Relaxed structures from a DFT study of these cases:
- tetrakis(dimethylamido)hafnium adsorbed on a full inhibitor layer of aniline (bound by aniline + OH* → C6H6N* + H2O; 2.3 per nm²) on hydroxylated monoclinic ZrO2(-111), with 4.5 bridging OH per nm²
- the reaction O-H* + Hf(NMe2)4 → O-Hf(NMe2)3* + HNMe2 (Hf(NMe2)4 = tetrakis(dimethylamido)hafnium) at a full inhibitor layer of aniline (bound by aniline + OH* → C6H6N* + H2O; 2.3 per nm²) on hydroxylated monoclinic ZrO2(-111), with 4.5 bridging OH per nm²
- the reaction [C6H6N]* + Hf(NMe2)4 → NMe2* + [C6H6N]Hf(NMe2)3* (Hf(NMe2)4 = tetrakis(dimethylamido)hafnium) at a full inhibitor layer of aniline (bound by aniline + OH* → C6H6N* + H2O; 2.3 per nm²) on hydroxylated monoclinic ZrO2(-111), with 4.5 bridging OH per nm²
- tetrakis(dimethylamido)hafnium adsorbed on a full inhibitor layer of aniline (bound by aniline + OH* → C6H6N* + H2O; 2.3 per nm²), less one molecule per cell, on hydroxylated monoclinic ZrO2(-111), with 4.5 bridging OH per nm²
- the reaction O-H* + Hf(NMe2)4 → O-Hf(NMe2)3* + HNMe2 (Hf(NMe2)4 = tetrakis(dimethylamido)hafnium) at a full inhibitor layer of aniline (bound by aniline + OH* → C6H6N* + H2O; 2.3 per nm²), less one molecule per cell, on hydroxylated monoclinic ZrO2(-111), with 4.5 bridging OH per nm²
- the reaction [C6H5N]H* + Hf(NMe2)4 → [C6H5N]Hf(NMe2)3* + HNMe2 (Hf(NMe2)4 = tetrakis(dimethylamido)hafnium) at a full inhibitor layer of aniline (bound by aniline + OH* → C6H6N* + H2O; 2.3 per nm²), less one molecule per cell, on hydroxylated monoclinic ZrO2(-111), with 4.5 bridging OH per nm²

They can include metastable forms and reference structures, such as a clean host or a free molecule. Learned potentials proposed many of the starting structures, and made any amorphous part.

A slab (C18H39HfN5O76Zr36), relaxed in r2SCAN+rVV10 with the first 45 atoms held:
175
Lattice="11.9703 0 0 -4.9808 11.1149 0 0 0 30" pbc="T T F"
H 0.136 2.003 6.001
H 6.455 5.707 6.001
H 0.808 9.414 6
H 7.439 2.711 6.131
H 1.79 6.416 6.131
H -3.862 10.115 6.135
O -0.314 2.757 6.399
O 6.005 6.461 6.4
O 0.357 10.167 6.4
O 7.946 3.331 6.665
O 2.297 7.037 6.664
O -3.355 10.739 6.665
O 10.665 0.424 7.316
O 5.014 4.129 7.315
O -0.636 7.834 7.316
O 4.149 0.677 7.63
O 8.146 0.699 7.563
Zr 9.684 2.355 7.648
O -1.501 4.382 7.631
O 2.496 4.404 7.561
Zr 4.033 6.059 7.648
O -3.155 8.109 7.562
O 4.819 8.087 7.63
Zr -1.617 9.764 7.648
Zr 3.741 2.632 8.046
Zr -1.91 6.337 8.046
Zr 4.411 10.042 8.046
Zr 6.226 0.108 8.101
Zr 0.575 3.813 8.1
Zr 6.894 7.518 8.101
O 1.751 2.014 8.175
O 8.07 5.719 8.178
O 2.42 9.424 8.178
Zr 0.501 0.4 8.405
Zr 6.821 4.106 8.405
Zr 1.17 7.811 8.405
O 5.89 2.14 8.743
O 0.24 5.845 8.743
O 6.559 9.55 8.743
O -0.659 2.231 9.026
O 5.661 5.936 9.027
O 0.01 9.641 9.027
O 8.57 3.07 9.241
O 2.919 6.775 9.241
O -2.731 10.48 9.241
O 3.805 3.015 9.976
O -1.852 6.722 9.985
O 4.451 10.416 10.003
O 6.682 0.18 10.33
O 1.025 3.889 10.291
O 7.346 7.59 10.314
O 0.245 0.311 10.538
O 6.57 4.011 10.54
O 0.917 7.745 10.544
Zr 5.572 2.024 10.851
Zr -0.095 5.741 10.855
Zr 6.191 9.458 10.888
O -1.397 4.168 11.048
O 4.246 0.467 11.064
Zr -0.27 2.324 11.109
Zr 6.064 6.024 11.128
O 4.911 7.882 11.073
Zr 0.404 9.755 11.192
Zr 8.624 3.529 11.274
Zr 2.954 7.261 11.275
Zr -2.674 10.944 11.255
O 9.75 1.734 11.4
O 4.098 5.451 11.41
O -1.56 9.139 11.426
Zr 2.782 3.894 11.543
Zr 8.455 0.151 11.644
Zr -2.87 7.552 11.567
O 1.799 1.866 11.843
O 8.139 5.546 11.884
O 2.451 9.282 11.939
O 1.64 5.703 12.044
O 7.308 1.973 12.105
O -3.997 9.393 12.082
O 4.55 2.945 12.411
O -1.096 6.638 12.458
O 5.241 10.396 12.492
O -0.209 2.76 13.147
O 6.138 6.48 13.121
O 0.425 10.204 13.23
O 8.994 3.611 13.472
O 3.251 7.321 13.463
O -2.389 11.037 13.493
O 2.459 3.796 13.641
O -3.198 7.409 13.68
O 8.104 0.042 13.778
Zr 1.547 1.816 13.964
Zr 7.89 5.439 14.046
Zr 2.134 9.176 14.085
O 6.563 3.896 14.215
Zr 4.575 3.355 14.347
Zr -3.589 9.398 14.285
Zr 7.706 2.073 14.4
Zr 2.052 5.756 14.4
Zr -1.104 6.973 14.43
O 0.878 7.573 14.393
O 6.374 8.861 14.465
O 0.323 0.15 14.569
O 0.112 5.107 14.606
Zr 5.07 7.274 14.599
Zr 5.173 10.662 14.582
O 5.741 1.507 14.733
Zr -1.212 3.49 14.702
Zr -0.663 11.058 14.828
O 4.138 5.329 14.931
O 9.778 1.601 14.96
O 3.304 1.835 14.995
O -1.598 8.975 14.959
O -2.314 5.399 15.163
O 3.93 9.077 15.156
O 0.457 2.367 15.75
O 6.737 6.377 15.664
O 1.038 10.05 15.785
N 7.963 2.867 16.416
H 6.556 5.756 16.384
O -3.827 9.593 16.405
N 2.169 6.134 16.529
H 0.885 9.408 16.49
H 5.351 3.063 16.713
H -0.47 5.811 16.672
Hf 0.737 0.56 16.761
H 8.877 2.641 16.786
H -3.031 9.25 16.823
H 3.124 6.104 16.867
N 3.115 0.181 17.008
H 6.212 8.63 16.998
N 5.748 10.701 16.957
H 3.23 2.294 17.264
C 7.305 3.687 17.304
C 5.902 3.774 17.32
H -1.471 9.217 17.342
H 8.756 0.292 17.405
C -0.063 6.455 17.442
H 10.05 1.501 17.548
C 1.336 6.641 17.495
C 5.62 9.357 17.548
H 4.567 9.052 17.551
C 9.802 0.451 17.702
C 3.607 1.378 17.72
H 4.704 1.41 17.728
C -1.467 10.174 17.871
H 0.601 3.444 18.056
H 9.086 4.446 18.248
C 8.001 4.489 18.235
H 4.142 4.627 18.191
C 5.228 4.618 18.194
H -0.433 10.299 18.221
H -1.962 6.723 18.384
C -0.895 6.913 18.458
N 0.642 1.421 18.6
C 1.839 7.347 18.611
H 5.968 9.349 18.591
H 2.91 7.516 18.678
H 9.879 0.259 18.779
H 3.276 1.37 18.766
H -2.083 10.083 18.778
C 0.544 2.821 18.951
C 7.328 5.336 19.098
C 5.935 5.422 19.081
H -0.4 3.045 19.475
H -4.291 10.625 19.488
H 1.361 3.124 19.624
C -0.376 7.589 19.554
C 1.001 7.802 19.615
C 0.642 0.57 19.77
H 7.897 5.943 19.794
H 5.413 6.083 19.762
H -1.024 7.945 20.345
H -0.265 0.703 20.378
H 1.505 0.771 20.424
H 1.427 8.331 20.46

A slab (C20H46HfN6O76Zr36), relaxed in r2SCAN+rVV10 with the first 45 atoms held:
185
Lattice="11.9703 0 0 -4.9808 11.1149 0 0 0 30" pbc="T T F"
H 0.136 2.003 6.001
H 6.455 5.707 6.001
H 0.808 9.414 6
H 7.439 2.711 6.131
H 1.79 6.416 6.131
H -3.862 10.115 6.135
O -0.314 2.757 6.399
O 6.005 6.461 6.4
O 0.357 10.167 6.4
O 7.946 3.331 6.665
O 2.297 7.037 6.664
O -3.355 10.739 6.665
O 10.665 0.424 7.316
O 5.014 4.129 7.315
O -0.636 7.834 7.316
O 4.149 0.677 7.63
O 8.146 0.699 7.563
Zr 9.684 2.355 7.648
O -1.501 4.382 7.631
O 2.496 4.404 7.561
Zr 4.033 6.059 7.648
O -3.155 8.109 7.562
O 4.819 8.087 7.63
Zr -1.617 9.764 7.648
Zr 3.741 2.632 8.046
Zr -1.91 6.337 8.046
Zr 4.411 10.042 8.046
Zr 6.226 0.108 8.101
Zr 0.575 3.813 8.1
Zr 6.894 7.518 8.101
O 1.751 2.014 8.175
O 8.07 5.719 8.178
O 2.42 9.424 8.178
Zr 0.501 0.4 8.405
Zr 6.821 4.106 8.405
Zr 1.17 7.811 8.405
O 5.89 2.14 8.743
O 0.24 5.845 8.743
O 6.559 9.55 8.743
O -0.659 2.231 9.026
O 5.661 5.936 9.027
O 0.01 9.641 9.027
O 8.57 3.07 9.241
O 2.919 6.775 9.241
O -2.731 10.48 9.241
O 3.802 3.024 9.98
O -1.866 6.701 9.979
O 4.465 10.422 10.008
O 6.69 0.179 10.326
O 1.017 3.892 10.3
O 7.353 7.597 10.328
O 6.569 4.012 10.538
O 0.918 7.738 10.539
O 0.248 0.32 10.55
Zr -0.091 5.728 10.832
Zr 5.565 2.029 10.862
Zr 6.2 9.463 10.897
O 4.249 0.477 11.033
O 4.919 7.874 11.035
O -1.402 4.157 11.094
Zr 6.057 6.025 11.118
Zr -0.272 2.338 11.178
Zr 0.402 9.751 11.162
Zr -2.678 10.971 11.238
Zr 8.621 3.501 11.283
Zr 2.966 7.259 11.261
O 9.749 1.711 11.415
O 4.104 5.456 11.408
O -1.57 9.145 11.386
Zr 8.457 0.143 11.637
Zr 2.786 3.892 11.561
Zr -2.875 7.576 11.57
O 1.796 1.902 11.86
O 8.124 5.516 11.899
O 2.478 9.279 11.905
O 1.644 5.702 12.049
O 7.302 1.97 12.098
O -3.992 9.418 12.123
O 4.558 2.984 12.433
O -1.112 6.633 12.393
O 5.235 10.3 12.526
O 6.133 6.517 13.135
O -0.27 2.692 13.23
O 0.457 10.187 13.168
O 3.303 7.328 13.438
O -2.328 11.08 13.373
O 8.946 3.543 13.571
O 2.471 3.812 13.67
O -3.228 7.44 13.666
O 8.157 0.055 13.776
Zr 1.519 1.782 13.981
Zr 7.856 5.427 14.013
Zr 2.189 9.174 14.021
Zr -1.1 6.964 14.327
O 0.927 7.588 14.272
Zr -3.512 9.508 14.288
O 0.269 0.186 14.392
Zr 7.633 2.01 14.443
Zr 4.539 3.321 14.401
O 6.555 3.887 14.396
Zr 2.07 5.789 14.36
O 5.671 1.45 14.488
O 0.091 5.182 14.631
Zr 5.09 7.262 14.642
Zr 5.265 10.669 14.616
O -1.486 8.918 14.728
Zr -0.686 11 14.727
O 6.538 8.88 14.804
Zr -1.26 3.623 14.862
O 4.145 5.374 14.946
O 3.281 1.818 15.083
O -2.357 5.461 15.077
O 3.99 9.055 15.119
O 9.704 1.569 15.261
O 0.592 2.72 15.667
O 6.755 6.324 15.73
O 1.052 10.021 15.73
O -2.481 10.578 16.023
H 7.282 6.999 16.171
H 1.122 3.272 16.251
H -0.02 7.702 16.279
H 0.824 9.311 16.346
H 2.147 0.29 16.37
N 2.118 6.126 16.522
N 7.385 1.995 16.621
H -0.056 1.205 16.814
H 2.936 5.668 16.91
H 6.471 4.475 17.046
H 8.388 4.559 17.015
N 5.506 10.752 17.009
C 6.148 2.342 17.158
N 10.208 3.474 17.183
H -4.369 10.742 17.2
H 5.318 0.349 17.337
C 0.123 7.302 17.273
H 4.739 8.81 17.317
C 11.744 0.3 17.395
Hf 9.188 1.441 17.419
C 5.797 3.694 17.363
H 6.496 8.949 17.429
C 5.151 1.403 17.52
H -2.19 5.537 17.485
C 1.273 6.524 17.524
H 2.851 8.821 17.501
C 9.299 4.562 17.603
H 1.98 10.929 17.58
C 5.545 9.446 17.663
H -0.024 4.51 17.833
H 0.066 2.755 18.039
C 4.605 4.058 17.982
H -1.593 8.327 18.026
C 3.966 1.772 18.136
C -0.599 3.614 18.081
H 4.429 5.116 18.157
C -0.741 7.704 18.285
H 3.257 0.997 18.412
C 3.678 3.108 18.39
N 2.592 10.728 18.367
H -0.18 0.534 18.469
C 2.613 9.262 18.466
H 9.035 4.461 18.656
H 1.638 8.894 18.791
H 5.484 9.518 18.756
H 2.755 3.394 18.883
C 1.511 6.2 18.88
H -0.931 3.719 19.119
H 2.398 5.627 19.131
H 3.351 8.942 19.202
H 6.747 1.18 19.536
N 9.292 1.787 19.477
C 6.934 0.114 19.594
H 7.789 3.26 19.647
C -0.502 7.336 19.603
H 1 10.716 19.775
H 10.512 0.115 19.898
C 0.642 6.587 19.883
C 8.565 2.775 20.244
C 10.126 1.018 20.373
H -1.175 7.637 20.395
H 2.617 11.036 20.436
H 10.992 1.593 20.748
H 9.214 3.564 20.661
H 0.862 6.306 20.908
H 8.06 2.302 21.103
H 9.562 0.691 21.261

A slab (C18H39HfN5O76Zr36), relaxed in r2SCAN+rVV10 with the first 45 atoms held:
175
Lattice="11.9703 0 0 -4.9808 11.1149 0 0 0 30" pbc="T T F"
H 0.136 2.003 6.001
H 6.455 5.707 6.001
H 0.808 9.414 6
H 7.439 2.711 6.131
H 1.79 6.416 6.131
H -3.862 10.115 6.135
O -0.314 2.757 6.399
O 6.005 6.461 6.4
O 0.357 10.167 6.4
O 7.946 3.331 6.665
O 2.297 7.037 6.664
O -3.355 10.739 6.665
O 10.665 0.424 7.316
O 5.014 4.129 7.315
O -0.636 7.834 7.316
O 4.149 0.677 7.63
O 8.146 0.699 7.563
Zr 9.684 2.355 7.648
O -1.501 4.382 7.631
O 2.496 4.404 7.561
Zr 4.033 6.059 7.648
O -3.155 8.109 7.562
O 4.819 8.087 7.63
Zr -1.617 9.764 7.648
Zr 3.741 2.632 8.046
Zr -1.91 6.337 8.046
Zr 4.411 10.042 8.046
Zr 6.226 0.108 8.101
Zr 0.575 3.813 8.1
Zr 6.894 7.518 8.101
O 1.751 2.014 8.175
O 8.07 5.719 8.178
O 2.42 9.424 8.178
Zr 0.501 0.4 8.405
Zr 6.821 4.106 8.405
Zr 1.17 7.811 8.405
O 5.89 2.14 8.743
O 0.24 5.845 8.743
O 6.559 9.55 8.743
O -0.659 2.231 9.026
O 5.661 5.936 9.027
O 0.01 9.641 9.027
O 8.57 3.07 9.241
O 2.919 6.775 9.241
O -2.731 10.48 9.241
O 3.801 3.028 9.981
O -1.863 6.706 9.981
O 4.469 10.427 10.005
O 6.691 0.182 10.327
O 1.021 3.891 10.3
O 7.353 7.601 10.324
O 0.246 0.319 10.55
O 6.569 4.015 10.538
O 0.918 7.734 10.543
Zr -0.09 5.731 10.836
Zr 5.557 2.033 10.864
Zr 6.205 9.457 10.89
O 4.246 0.477 11.025
O 4.914 7.874 11.026
O -1.401 4.161 11.079
Zr 6.055 6.027 11.116
Zr -0.267 2.338 11.172
Zr 0.401 9.753 11.165
Zr -2.678 10.971 11.242
Zr 8.626 3.516 11.275
Zr 2.965 7.256 11.263
O 9.752 1.716 11.431
O 4.106 5.452 11.416
O -1.57 9.146 11.391
Zr 8.456 0.14 11.626
Zr 2.789 3.882 11.571
Zr -2.874 7.578 11.572
O 1.798 1.897 11.864
O 8.123 5.533 11.889
O 2.474 9.279 11.906
O 7.306 1.976 12.09
O 1.644 5.689 12.058
O -3.997 9.416 12.122
O 4.547 2.968 12.437
O -1.111 6.631 12.407
O 5.229 10.288 12.521
O 6.147 6.552 13.126
O -0.238 2.736 13.215
O 0.451 10.198 13.167
O 3.293 7.313 13.43
O -2.334 11.083 13.38
O 8.957 3.591 13.539
O 2.476 3.792 13.696
O -3.229 7.45 13.673
O 8.163 0.065 13.768
Zr 1.525 1.77 13.996
Zr 7.866 5.448 14.009
Zr 2.17 9.173 14.028
O 6.553 3.902 14.326
Zr -1.084 6.997 14.344
O 0.925 7.576 14.292
Zr -3.524 9.512 14.295
O 0.244 0.186 14.364
Zr 7.631 2.033 14.368
Zr 4.538 3.307 14.424
Zr 2.082 5.78 14.36
O 5.678 1.452 14.477
O 0.111 5.172 14.636
Zr 5.087 7.267 14.628
Zr 5.249 10.672 14.587
O -1.49 8.938 14.713
Zr -1.241 3.648 14.818
Zr -0.687 10.993 14.758
O 4.154 5.376 14.95
O 6.523 8.897 14.853
O 3.285 1.793 15.109
O -2.35 5.482 15.104
O 3.987 9.051 15.069
O 9.754 1.646 15.164
O 0.54 2.631 15.707
O 6.736 6.302 15.732
O 1.03 9.984 15.709
O -2.541 10.551 16.02
H 7.258 6.96 16.203
H 1.094 3.197 16.256
H 0.777 9.282 16.326
H 2.067 0.224 16.429
N 7.437 1.992 16.546
N 2.153 6.203 16.51
H -0.502 6.402 16.618
H 5.992 4.246 16.742
H 3.102 6.1 16.849
H 0.153 0.637 16.991
N 5.257 10.811 17.041
C 6.195 2.126 17.134
C 5.504 3.361 17.138
H 8.384 4.607 17.136
H 7.213 9.99 17.131
N 10.254 3.59 17.207
Hf 9.273 1.651 17.27
C 0.019 7.093 17.275
C 1.42 6.957 17.39
H 5.064 8.743 17.47
H 3.551 9.654 17.477
C 6.663 10.883 17.451
C 4.253 3.478 17.749
C 9.298 4.59 17.727
H -2.242 5.595 17.712
C 4.606 9.709 17.742
H 6.081 0.087 17.796
C 5.557 1.033 17.759
H 3.76 4.443 17.764
H 0.009 2.646 18.033
H 0.117 4.411 17.958
H -1.778 8.024 17.98
C -0.567 3.569 18.133
C -0.705 7.935 18.114
C 4.305 1.164 18.34
C 3.635 2.385 18.339
C 2.029 7.652 18.458
H 6.781 10.95 18.541
H 3.099 7.535 18.605
H 3.849 0.295 18.803
H 2.663 2.486 18.807
H 9.036 4.359 18.767
H 4.692 9.815 18.832
C -0.069 8.651 19.119
H -0.916 3.632 19.17
N 8.984 1.593 19.325
H 7.254 2.819 19.261
C 1.304 8.48 19.295
H -0.632 9.302 19.776
H 10.682 0.495 19.929
C 7.88 2.286 19.975
H 1.816 9.007 20.093
C 9.801 0.979 20.349
H 7.23 1.582 20.517
H 8.25 3.017 20.71
H 9.244 0.217 20.917
H 10.153 1.724 21.08
